Hexagonal Y2TeSeH2 from first principles

This crystal was modelled from LuTeH (P-6m2; itself a constructed crystal) by making a 1 + 1 superlattice of Te and Se (0001) planes (on the ordered crystal's own axes), then replacing Lu by Y.

The geometry is from r2SCAN (our DFT code, 500 eV cutoff) under symmetry constraints. Single-point runs followed with the hybrid HSE06 (our DFT code). Values from PBEsol (our DFT code) and the machine-learned potential PET-OMat-S follow a separate relaxation.

Computing times, on virtual CPUs of a shared AMD EPYC server
Method | k-points | One run
r2SCAN (our DFT code) | 12×12×5 | 51 s on 1 CPU
r2SCAN (VASP) | 12×12×5 | not given
PBEsol (our DFT code) | 12×12×5 | 33 s on 1 CPU
MS2 (GPAW) | 12×12×5 | not given
TASK (VASP) | 12×12×5 | not given
HISS (our DFT code) | 7×7×3 | 34 s on 2 CPUs
HSE06 (our DFT code) | 7×7×3 | 30 s on 2 CPUs
PET-OMat-S | n/a | under 1 s on 1 CPU
One run is the wall time to compute the 6-atom cell from scratch, at fixed geometry with those k-points, plus any analysis of its bands, orbitals and charges, which differs between methods.

Spin-orbit coupling is left out of the properties listed below, though the crystal holds Te.

{"space_group": "P-6m2 (No. 187)", "abc_angstrom": [3.919, 3.919, 8.168], "angles": [90, 90, 120], "sites": [["H", "2i", 0.6667, 0.3333, 0.2412], ["Se", "1c", 0.3333, 0.6667, 0], ["Te", "1d", 0.3333, 0.6667, 0.5], ["Y", "2g", 0, 0, 0.2373]]}

Property | r2SCAN | HSE06 | PBEsol | PET-OMat-S
Band gap (eV) | 2.06 | 2.27 | 1.41 | n/a
Formation energy (eV/atom) | −1.503 | n/a | −1.382 | −1.315
Volume per atom (Å³) | 18.11 | n/a | 17.33 | 18.10
Bulk modulus (GPa) | n/a | n/a | 83 | 76
Harmonic-mean electron mass (m_e) | 0.254 | n/a | 0.229 | n/a
Harmonic-mean hole mass (m_e) | 0.24 | n/a | 0.18 | n/a
Shear modulus (GPa) | n/a | n/a | 65 | 56
Debye temperature from elasticity (K) | n/a | n/a | 411 | 387
Highest TO phonon at Γ (cm⁻¹) | n/a | n/a | 1044 | 1026

In r2SCAN the gap is direct; the valence edge is mainly H s and Te p; the conduction edge is mainly Y d.

At 0 K, PBEsol finds no imaginary vibration at the zone centre.